Relaxed point defects in HoY3Fe4Ge8O28 (P1)

Each is one defect in a periodic cell, named by the atoms that it adds and removes. Nearby atoms may have rearranged, and its site needn't be the most stable one. Unless it was free, the lattice is the bulk crystal's, which may come from another functional.

One interstitial Cl atom (ClFe8Ge16Ho2O56Y6, net moment 1 μB), relaxed in r2SCAN+U with the lattice free:
89
Lattice="4.8912 0.1361 -9.6083 6.7752 -8.7386 0.1782 -20.198 8.836 -0.2252" pbc="T T T"
Y -8.572 3.8 -9.632
Y 4.961 -5.011 -9.36
O -10.061 5.095 -8.775
O -6.453 0.597 -8.659
O -6.395 3.379 -8.679
O 3.115 -3.943 -8.556
O 3.413 -0.978 -8.643
O -3.805 -0.593 -8.58
O 1.169 -2.187 -8.482
O 6.993 -5.502 -8.421
O 0.482 0.383 -8.368
O -2.299 1.84 -8.397
O -9.01 1.984 -8.405
O -12.31 6.331 -8.38
O -1.606 -1.424 -8.12
Ge -3.644 -2.152 -7.807
O 5.242 -2.831 -7.705
Ge 3.468 -2.45 -7.701
Ge -6.206 1.982 -7.601
Ge 0.028 -1.242 -7.537
Ge 7.322 -6.773 -7.303
Ge -13.455 6.238 -7.032
Ge -9.542 1.903 -6.76
Ge -2.9 1.889 -6.777
Cl -0.804 -3.391 -6.667
O -4.679 2.136 -6.713
O -11.328 2.247 -6.714
O -7.286 1.818 -6.197
O 2.842 -2.461 -6.085
O -3.8 -2.341 -6.084
O -13.156 4.847 -5.994
O 6.256 -6.866 -5.901
O -6.507 -1.063 -5.869
O 0.358 -0.811 -5.888
O -9.423 0.373 -5.929
O 4.208 -5.33 -5.769
O -2.707 0.453 -5.806
O -9.29 3.336 -5.804
O 0.236 -4.223 -5.697
Y -11.01 4.504 -5.083
Y 2.479 -4.3 -4.862
Fe -7.673 0.175 -4.895
Fe -0.974 0.23 -4.807
Fe 5.864 -5.176 -4.676
Y -4.267 -0.665 -4.684
Y 2.41 -0.714 -4.669
Fe -7.694 3.42 -4.678
O -15.634 7.728 -3.991
O -12.589 3.425 -3.901
O -2.12 -1.08 -3.778
O -6.013 0.374 -3.81
O -5.853 3.311 -3.82
O -2.099 -3.946 -3.693
O 4.682 -3.927 -3.661
O 0.634 0.249 -3.682
O -8.087 1.846 -3.585
O 1.999 -2.594 -3.527
O -4.724 -2.511 -3.512
O 5.466 -6.845 -3.398
O -10.687 1.626 -3.142
O -3.886 1.588 -2.953
Ge -12.469 1.917 -3.024
Ge -5.658 1.833 -2.9
Ge -15.373 6.365 -2.901
Ge -1.851 -2.495 -2.757
Ge -9.202 1.855 -2.22
Ge 4.439 -6.921 -1.956
Ge 1.435 -2.619 -1.881
O -0.351 -2.458 -1.874
Ge -5.288 -2.413 -1.874
O -7.073 -2.1 -1.831
O -16.48 6.36 -1.531
O -2.938 -2.527 -1.353
O -12.945 1.955 -1.366
O -6.327 1.842 -1.308
O -18.574 7.778 -1.316
O -8.929 0.451 -1.209
O -9.046 3.274 -1.221
O -4.946 -0.874 -1.086
O -2.034 0.382 -1.144
O -11.915 4.853 -1.11
O 4.706 -5.536 -0.954
O 1.592 -4.074 -0.948
Fe -3.158 -0.908 -0.222
Fe -10.158 -0.68 -0.187
Ho -6.909 -0.044 -0.188
Ho -13.395 0.155 -0.159
Fe -16.801 4.538 -0.228
Fe -3.405 -4.249 0.003
